Relaxed point defects in Zr4N (Cmce)

Each is one defect in a periodic cell, named by the atoms that it adds and removes. Nearby atoms may have rearranged, and its site needn't be the most stable one. Unless it was free, the lattice is the bulk crystal's, which may come from another functional.

One interstitial He atom (HeN12Zr48), relaxed in r2SCAN with the lattice free:
61
Lattice="0 0.0114 10.5442 9.706 5.7554 -5.2659 19.4121 23.0444 0.0249" pbc="T T T"
Zr 12.941 9.717 -3.995
Zr 14.575 12.376 -3.941
Zr 24.276 23.858 -3.939
N 22.647 23.021 -2.626
Zr 22.647 24.952 -1.504
Zr 19.414 19.204 -1.414
Zr 8.082 4.927 -1.319
Zr 11.318 10.706 -1.298
Zr 17.8 16.45 -1.306
Zr 21.015 22.211 -1.3
Zr 9.701 7.683 -1.2
Zr 12.941 13.457 -1.202
N 12.941 11.535 0.01
N 16.184 17.273 0.015
He 22.647 24.928 0.676
Zr 12.941 9.607 1.216
Zr 16.184 15.348 1.216
Zr 19.392 21.101 1.221
Zr 8.088 6.584 1.322
Zr 11.332 12.357 1.335
Zr 14.551 12.357 1.335
Zr 17.795 18.106 1.335
Zr 6.448 3.831 1.437
Zr 9.726 9.587 1.445
Zr 12.941 15.362 1.447
Zr 22.647 21.172 1.444
Zr 20.92 23.831 1.388
Zr 24.375 23.831 1.388
N 6.472 5.763 2.637
N 9.719 11.518 2.651
N 22.647 23.106 2.654
Zr 6.474 7.689 3.843
Zr 16.175 13.449 3.852
Zr 19.409 19.211 3.855
Zr 22.647 24.961 3.943
Zr 8.079 4.923 3.954
Zr 4.858 4.95 3.968
Zr 11.333 10.701 3.966
Zr 17.803 16.446 3.967
Zr 14.574 16.456 3.966
Zr 21.026 22.217 3.976
Zr 9.708 7.681 4.069
Zr 12.941 13.46 4.09
Zr 16.175 19.203 4.082
N 9.676 5.756 5.278
N 12.941 11.554 5.296
N 16.207 17.279 5.29
N 19.405 23.04 5.294
Zr 16.197 15.346 6.487
Zr 19.405 21.115 6.494
Zr 8.052 6.593 6.586
Zr 11.308 12.387 6.603
Zr 17.831 18.115 6.598
Zr 21.019 23.869 6.605
Zr 9.729 9.598 6.716
Zr 25.863 26.876 6.736
N 6.458 5.763 7.917
N 9.705 11.53 7.916
Zr 4.844 4.946 9.232
Zr 14.563 16.462 9.242
Zr 16.182 19.217 9.357

One interstitial P atom (N16PZr64), relaxed in r2SCAN with the lattice free:
81
Lattice="6.4849 -0.0511 10.5357 -0.0076 -0.0602 21.0763 -12.9365 -11.4665 -10.5009" pbc="T T T"
Zr -9.578 -9.694 -6.538
Zr -11.309 -10.671 -3.892
N -9.677 -11.498 -2.593
Zr -9.665 -9.582 -1.387
Zr -4.854 -6.577 -1.362
Zr -6.427 -9.61 -1.212
Zr -3.232 -3.822 -1.245
Zr -11.292 -10.674 1.34
Zr -6.585 -7.554 1.284
Zr -4.848 -4.884 1.286
Zr -8.06 -10.69 1.367
P -4.839 -8.649 2.641
Zr 0.003 -3.864 3.832
Zr -9.688 -9.606 3.879
Zr -1.617 -6.609 3.915
Zr -4.923 -6.53 3.973
Zr -3.23 -3.852 4.041
Zr 1.622 -0.897 3.961
Zr -6.526 -9.629 4.216
N -3.239 -5.789 5.261
N 0.006 -0.063 5.295
Zr -3.25 -7.689 6.494
Zr 0.006 -1.96 6.492
Zr -11.303 -10.698 6.619
Zr -8.071 -10.735 6.645
Zr -1.608 -4.956 6.552
Zr -4.857 -4.929 6.585
Zr -6.495 -7.68 6.689
N 0 -5.801 7.875
Zr -9.675 -9.628 9.134
Zr -0.002 -3.892 9.105
Zr -4.867 -6.61 9.203
Zr -1.648 -6.609 9.177
Zr 1.63 -0.867 9.215
Zr 4.867 -0.877 9.231
Zr -3.244 -3.861 9.306
Zr -6.45 -9.617 9.361
N -3.258 -5.778 10.52
N 0.018 -0.035 10.529
N -12.931 -11.519 10.561
Zr -3.269 -7.7 11.727
Zr 0.027 -1.958 11.731
Zr -11.247 -10.778 11.85
Zr -4.87 -4.946 11.845
Zr -1.651 -4.918 11.826
Zr -8.028 -10.74 11.889
Zr -6.482 -7.702 11.943
Zr 3.256 -1.969 11.951
N -0.022 -5.791 13.14
N 3.255 -0.051 13.159
Zr -0.016 -3.865 14.359
Zr -4.878 -6.634 14.482
Zr -1.657 -6.619 14.47
Zr 1.636 -0.895 14.478
Zr 4.863 -0.91 14.491
Zr -6.416 -9.659 14.631
Zr -3.261 -3.884 14.592
N -3.252 -5.806 15.795
N 0.024 -0.064 15.804
Zr -3.236 -7.742 16.998
Zr 0.011 -1.981 17.018
Zr -4.864 -4.975 17.109
Zr -1.61 -4.978 17.092
Zr -8.037 -10.75 17.182
Zr -6.505 -7.726 17.21
Zr 3.247 -1.997 17.226
N 0.008 -5.81 18.42
N 3.243 -0.083 18.44
Zr 0.004 -3.895 19.633
Zr -1.614 -6.625 19.713
Zr 1.624 -0.913 19.739
Zr 4.862 -0.914 19.768
N -3.24 -5.778 21.029
Zr -3.159 -7.73 22.142
Zr -0.004 -1.99 22.282
Zr -1.612 -4.983 22.368
Zr 3.267 -2.027 22.5
N -0.004 -5.842 23.7
N 3.274 -0.102 23.72
Zr 4.903 -0.974 25.033
Zr 3.253 -2.001 27.754

One interstitial S atom (N16SZr64), relaxed in r2SCAN with the lattice free:
81
Lattice="6.4849 0.0053 -10.5351 0.0036 -0.0482 21.0723 0.0317 -11.5057 -10.5101" pbc="T T T"
Zr 6.465 -9.623 -16.893
Zr 4.896 -10.705 -14.443
Zr 6.49 -7.662 -14.405
Zr 3.287 -9.609 -11.934
Zr 4.881 -6.566 -11.896
Zr 3.312 -7.647 -9.446
Zr 6.478 -1.93 -9.332
Zr 1.687 -10.734 -9.224
Zr 4.93 -10.712 -9.207
Zr 4.88 -4.908 -9.239
Zr 6.492 -7.68 -9.135
S 1.646 -8.638 -7.902
N 6.495 -5.77 -7.915
Zr 3.384 -9.708 -6.551
Zr 4.884 -6.589 -6.607
Zr 1.606 -6.542 -6.58
Zr 4.866 -0.856 -6.59
Zr 3.268 -3.835 -6.497
N 3.255 -5.765 -5.275
Zr 3.252 -7.675 -4.048
Zr 1.633 -4.916 -3.962
Zr 4.881 -4.936 -3.977
Zr 6.487 -1.945 -4.046
Zr 1.66 -10.705 -3.91
Zr 4.931 -10.723 -3.912
Zr 6.483 -7.696 -3.868
Zr 3.246 -1.933 -3.847
N 0.016 -5.752 -2.66
N 6.494 -5.784 -2.659
N 3.245 -0.017 -2.634
Zr 3.299 -9.622 -1.399
Zr 4.85 -6.596 -1.355
Zr 6.496 -3.874 -1.434
Zr 0.015 -3.837 -1.447
Zr 1.626 -6.597 -1.342
Zr 1.628 -0.854 -1.332
Zr 4.867 -0.853 -1.315
Zr 0.038 -9.601 -1.189
Zr 3.251 -3.848 -1.234
N 3.236 -5.763 -0.023
Zr 3.222 -7.686 1.18
Zr 1.668 -10.706 1.334
Zr 4.897 -10.729 1.34
Zr 6.397 -7.611 1.285
Zr 1.621 -4.933 1.297
Zr 4.844 -4.915 1.292
Zr 3.264 -1.951 1.422
N 6.482 -5.787 2.604
N 3.267 -0.026 2.639
Zr 0.013 -3.856 3.829
Zr 6.485 -3.861 3.822
Zr 3.29 -9.638 3.869
Zr 1.629 -6.617 3.934
Zr 4.851 -6.607 3.94
Zr 3.247 -3.868 4.048
Zr 1.626 -0.891 3.961
Zr 4.905 -0.898 3.951
Zr 0.074 -9.638 4.088
N 3.248 -5.789 5.252
N 0.001 -0.055 5.288
Zr 3.259 -7.722 6.458
Zr 1.67 -10.727 6.611
Zr 1.634 -4.957 6.562
Zr 4.882 -4.96 6.559
Zr 3.253 -1.939 6.677
N 3.256 -0.029 7.903
Zr 1.636 -6.619 9.179
Zr 1.631 -0.861 9.217
Zr 4.868 -0.877 9.22
Zr 0.044 -9.649 9.316
Zr 3.262 -3.868 9.29
N 3.263 -5.763 10.49
N 0.016 -0.029 10.526
Zr 0.017 -1.95 11.73
Zr 1.639 -4.926 11.817
Zr 3.252 -1.962 11.949
N 3.254 -0.043 13.159
Zr 1.644 -0.885 14.481
N 0.029 -0.055 15.801
Zr 0.014 -1.97 17.012
N 0.009 -0.053 21.054

One interstitial C atom (CN16Zr64), relaxed in r2SCAN with the lattice free:
81
Lattice="6.4757 -0.0142 -10.5034 0.0067 -0.0124 21.0111 0.0322 -11.4802 -10.4988" pbc="T T T"
Zr 4.892 -10.672 -14.443
Zr 6.471 -7.674 -14.344
N 6.475 -5.759 -13.139
Zr 3.276 -9.585 -11.924
Zr 6.481 -3.859 -11.917
Zr 4.855 -6.586 -11.826
Zr 3.213 -7.666 -9.298
Zr 6.462 -1.935 -9.298
Zr 1.641 -10.657 -9.187
Zr 4.858 -10.678 -9.212
Zr 4.847 -4.912 -9.187
Zr 6.482 -7.667 -9.107
N 6.483 -5.782 -7.884
Zr 3.281 -9.587 -6.668
Zr 6.481 -3.862 -6.664
Zr 1.63 -6.587 -6.578
Zr 4.868 -0.866 -6.582
Zr 0.059 -9.578 -6.467
Zr 4.864 -6.59 -6.54
Zr 3.253 -3.844 -6.472
N 3.236 -5.754 -5.253
N 6.475 -0.024 -5.263
Zr 4.881 -10.676 -3.951
Zr 3.237 -7.674 -4.041
Zr 1.612 -4.916 -3.958
Zr 6.471 -1.938 -4.044
Zr 1.648 -10.666 -3.931
Zr 4.851 -4.926 -3.928
Zr 3.234 -1.919 -3.852
Zr 6.472 -7.676 -3.842
N 6.479 -5.762 -2.63
N 3.239 -0.019 -2.63
Zr 3.282 -9.595 -1.415
Zr 1.634 -6.582 -1.34
Zr 4.873 -6.595 -1.306
Zr 4.863 -0.854 -1.326
Zr 1.627 -0.849 -1.308
Zr 0.037 -9.584 -1.238
Zr 3.254 -3.841 -1.226
N 0.043 -11.47 -0.001
N 3.246 -5.747 -0.015
N 0.003 -0.01 -0.013
Zr 3.194 -7.684 1.197
Zr 6.462 -1.923 1.209
Zr 4.89 -10.681 1.283
Zr 1.615 -4.897 1.287
Zr 4.85 -4.928 1.322
Zr 1.648 -10.584 1.361
Zr 6.473 -7.684 1.411
Zr 3.238 -1.932 1.404
N 3.27 -11.489 2.627
C 1.639 -8.628 2.623
N 6.488 -5.769 2.622
N 3.234 -0.022 2.619
Zr 3.272 -9.604 3.849
Zr 6.484 -3.859 3.838
Zr 1.63 -6.672 3.885
Zr 1.628 -0.856 3.941
Zr 4.872 -0.863 3.92
Zr 0.084 -9.573 4.049
Zr 4.896 -6.593 3.955
Zr 3.259 -3.868 4.032
N 3.235 -5.787 5.247
N 6.475 -0.044 5.257
Zr 3.241 -7.672 6.485
Zr 1.616 -4.932 6.543
Zr 6.468 -1.95 6.468
Zr 1.644 -10.675 6.586
Zr 4.859 -4.937 6.568
Zr 3.224 -1.939 6.657
N 3.242 -0.028 7.872
Zr 0.022 -3.838 9.088
Zr 1.63 -6.59 9.177
Zr 4.871 -0.865 9.17
Zr 1.63 -0.844 9.202
Zr 0.041 -9.583 9.287
Zr 3.251 -3.853 9.286
N 3.246 -5.766 10.505
Zr 1.618 -4.92 11.804
Zr 3.241 -1.929 11.906
Zr 1.631 -0.879 14.458

One interstitial Ni atom (N16NiZr64), relaxed in r2SCAN with the lattice free:
81
Lattice="6.4823 -0.0161 10.5316 -0.0021 -0.0272 21.0645 -12.9615 -11.5123 -10.5163" pbc="T T T"
Zr -9.746 -9.617 -6.692
Zr -11.335 -10.71 -3.963
Zr -9.727 -9.62 -1.441
Zr -4.905 -6.6 -1.319
Zr -6.499 -9.61 -1.197
Zr -3.277 -3.847 -1.234
N -3.286 -5.761 -0.025
Zr -11.26 -10.776 1.22
Zr -8.062 -10.723 1.348
Zr -4.883 -4.931 1.314
Zr -6.494 -7.693 1.41
Zr -0.052 -3.835 3.808
Zr -4.911 -6.607 3.95
Zr -1.696 -6.603 3.902
Zr 1.605 -0.867 3.921
Zr -9.611 -9.713 3.971
Zr -6.479 -9.642 4.067
Zr -3.3 -3.86 4.051
N -3.269 -5.786 5.247
N 0.008 -0.037 5.26
Zr -3.259 -7.716 6.446
Zr -1.624 -4.952 6.535
Zr -0.001 -1.951 6.469
Zr -11.357 -10.706 6.589
Zr -8.079 -10.736 6.617
Zr -4.874 -4.963 6.582
Zr -6.52 -7.705 6.657
N -0.02 -5.773 7.877
N 3.224 -0.041 7.889
Zr -9.722 -9.632 9.126
Zr -0.038 -3.857 9.091
Zr -4.885 -6.631 9.194
Zr -1.649 -6.596 9.165
Zr 1.591 -0.875 9.164
Zr 4.828 -0.862 9.231
Zr -6.5 -9.651 9.3
Zr -3.28 -3.86 9.305
N -3.267 -5.773 10.492
N -0.009 -0.024 10.513
Zr -3.154 -7.709 11.636
Zr 0.003 -1.947 11.727
Zr -11.331 -10.73 11.833
Zr -6.631 -7.625 11.812
Zr -1.62 -4.95 11.805
Zr -8.092 -10.734 11.873
Zr -4.866 -4.97 11.859
Zr 3.256 -1.979 11.958
Ni -4.88 -8.677 13.157
N -0.03 -5.79 13.152
N 3.263 -0.048 13.165
Zr -1.668 -6.62 14.441
Zr -0.031 -3.873 14.357
Zr 1.585 -0.855 14.44
Zr 4.873 -0.907 14.486
Zr -4.982 -6.561 14.563
Zr -3.283 -3.878 14.572
Zr -6.606 -9.644 14.678
N -3.271 -5.801 15.786
N -0.014 -0.053 15.807
Zr -3.259 -7.702 17.014
Zr -0.001 -1.965 16.993
Zr -8.111 -10.757 17.149
Zr -1.63 -4.966 17.071
Zr -4.871 -4.95 17.135
Zr -6.515 -7.717 17.223
Zr 3.234 -1.947 17.202
N -0.029 -5.81 18.407
N 3.23 -0.032 18.423
Zr -0.032 -3.894 19.629
Zr -1.681 -6.617 19.697
Zr 1.594 -0.862 19.717
Zr 4.831 -0.875 19.76
N -0.011 -0.039 21.052
Zr -3.28 -7.711 22.247
Zr 0.02 -1.965 22.248
Zr -1.672 -4.934 22.345
Zr 3.233 -1.968 22.473
N -0.061 -5.793 23.666
N 3.232 -0.051 23.678
Zr 4.822 -0.891 25.025
Zr 3.239 -1.984 27.739
